Relaxed structures: F-43m ZnTe(110) on P-4m2 AlInAs2(100) [zincblende (110)]

1 cell of ZnTe(110) on 1 of AlInAs2(100), with [1-10] along [010]; the film is strained by −3.1% and −3.8% in the plane and +2.6% along its normal. The learned potential PET-MAD placed the film on the substrate, for up to three pairs of terminations. DFT then relaxed up to 6 Å on each side of the interface, with the rest of the substrate held and the rest of the film rigid, and the same atoms of each slab alone.

The strained slab of F-43m ZnTe(110) alone (9 Te and 9 Zn atoms), relaxed in r2SCAN+rVV10:
18
Lattice="4.1398 0 0 0 5.8982 0 0 0 32" pbc="T T F"
Te 2.059 4.217 6.933
Zn 4.126 5.468 7.719
Zn 2.061 3.037 9.272
Te 4.13 1.467 9.435
Zn 4.132 0.042 11.628
Te 2.062 4.385 11.56
Te 4.133 1.466 13.795
Zn 2.064 3.011 13.795
Zn 4.133 0.062 16.003
Te 2.063 4.415 16.003
Te 4.133 1.466 18.212
Zn 2.064 3.011 18.211
Zn 4.132 0.044 20.375
Te 2.061 4.389 20.444
Te 4.128 1.471 22.562
Zn 2.059 3.041 22.729
Zn 4.12 5.48 24.282
Te 2.051 4.23 25.067

The interface (6 Al, 12 As, 6 In, 9 Te and 9 Zn atoms), relaxed in r2SCAN+rVV10:
42
Lattice="4.1398 0 0 0 5.8982 0 0 0 57.6" pbc="T T F"
As 4.136 1.471 7.251
Al 2.066 2.555 7.994
In 0.002 0.035 9.482
As 2.07 4.321 9.661
As 0 1.577 11.648
Al 2.07 2.933 11.703
In 0 0 13.746
As 2.07 4.297 13.746
As 0 1.601 15.816
Al 2.07 2.949 15.816
In 0 0 17.886
As 2.07 4.297 17.886
As 0 1.601 19.956
Al 2.07 2.949 19.956
In 0 0 22.026
As 2.07 4.297 22.026
As 0 1.601 24.096
Al 2.07 2.949 24.096
In 4.137 0 26.164
As 2.067 4.295 26.157
As 4.13 1.61 28.233
Al 2.059 2.947 28.22
In 4.128 5.817 30.212
As 2.057 4.271 30.276
Zn 2.048 3.037 32.346
Te 4.119 1.473 32.57
Te 2.05 4.361 34.639
Zn 4.12 0.002 34.73
Te 4.116 1.435 36.897
Zn 2.046 2.98 36.861
Zn 4.115 0.015 39.077
Te 2.044 4.369 39.078
Te 4.114 1.419 41.286
Zn 2.045 2.965 41.285
Zn 4.115 0.015 43.493
Te 2.044 4.369 43.494
Te 4.112 1.393 45.727
Zn 2.043 2.946 45.657
Te 2.039 4.373 47.844
Zn 4.11 0.045 48.012
Zn 2.031 2.484 49.565
Te 4.102 1.234 50.349
